Relaxed structures: R-3m KLuS2(0001) on R-3m RbLuS2(0001)

2 cells of KLuS2(0001) on 2 of RbLuS2(0001), with [11-20] along [11-20]; the film is strained by +0.5% and +0.5% in the plane and −0.3% along its normal. The learned potential PET-MAD placed the film on the substrate, for up to three pairs of terminations. DFT then relaxed up to 6 Å on each side of the interface, with the rest of the substrate held and the rest of the film rigid, and the same atoms of each slab alone.

The interface (6 K, 12 Lu, 6 Rb and 24 S atoms), relaxed in r2SCAN+rVV10:
48
Lattice="-1.9743 3.4196 0 -5.9229 -3.4196 0 0 0 57.6" pbc="T T F"
Rb -3.97 -0.012 6.881
S -5.932 -1.142 8.96
S -1.976 -1.139 8.951
Lu -3.973 -2.29 10.414
Lu -1.967 1.144 10.394
S -3.946 0.004 11.861
S -0.012 -0.004 11.861
Rb -5.923 -1.14 14.18
Rb -1.974 -1.14 14.18
S -3.949 -2.28 16.538
S -1.974 1.14 16.538
Lu -3.949 0 17.98
Lu 0 0 17.98
S -5.923 -1.14 19.422
S -1.974 -1.14 19.422
Rb -3.949 -2.28 21.78
Rb -1.974 1.14 21.78
S -3.94 0.003 24.137
S -1.98 3.415 24.121
Lu -5.924 -1.142 25.559
Lu -3.944 2.281 25.578
S -5.937 1.13 26.992
S -1.956 1.148 27.023
K -7.887 0 29.28
Rb -3.96 -0.006 29.282
S -1.96 1.146 31.535
S -5.939 1.129 31.565
Lu -5.927 -1.144 33.001
Lu -3.947 2.279 32.983
S -3.944 0.001 34.425
S -1.983 3.414 34.437
K -5.926 1.137 36.604
K -1.977 1.137 36.604
S -5.925 -1.142 38.778
S -3.95 2.278 38.778
Lu -3.951 -0.002 40.221
Lu -1.977 3.417 40.221
S -5.926 1.137 41.663
S -1.977 1.137 41.663
K -5.926 -1.142 43.837
K -3.951 2.277 43.837
S -7.89 0.004 45.963
S -3.959 -0.007 45.959
Lu -5.906 1.146 47.435
Lu -1.993 1.128 47.404
S -5.927 -1.143 48.88
S -1.979 -1.142 48.862
K -1.995 3.402 50.744

The strained slab of R-3m KLuS2(0001) alone (6 K, 6 Lu and 12 S atoms), relaxed in r2SCAN+rVV10:
24
Lattice="-1.9743 3.4196 0 -5.9229 -3.4196 0 0 0 34.56" pbc="T T F"
K -7.885 0.006 6.774
S -3.947 -2.279 8.623
S -1.98 1.136 8.608
Lu -3.973 2.265 10.044
Lu -5.905 -1.13 10.068
S -3.941 0.004 11.499
S -0.013 -0.008 11.491
K -3.953 -2.282 13.665
K -1.978 1.138 13.665
S -5.926 -1.141 15.839
S -1.977 -1.141 15.839
Lu -3.953 -0.002 17.282
Lu -0.004 -0.002 17.282
S -3.953 -2.282 18.724
S -1.979 1.137 18.724
K -5.927 -1.142 20.898
K -1.978 -1.142 20.898
S -5.917 -3.416 23.024
S -3.961 -0.007 23.02
Lu -5.907 1.146 24.496
Lu -1.994 1.128 24.465
S -5.928 -1.143 25.941
S -1.981 -1.142 25.923
K -1.997 3.402 27.805
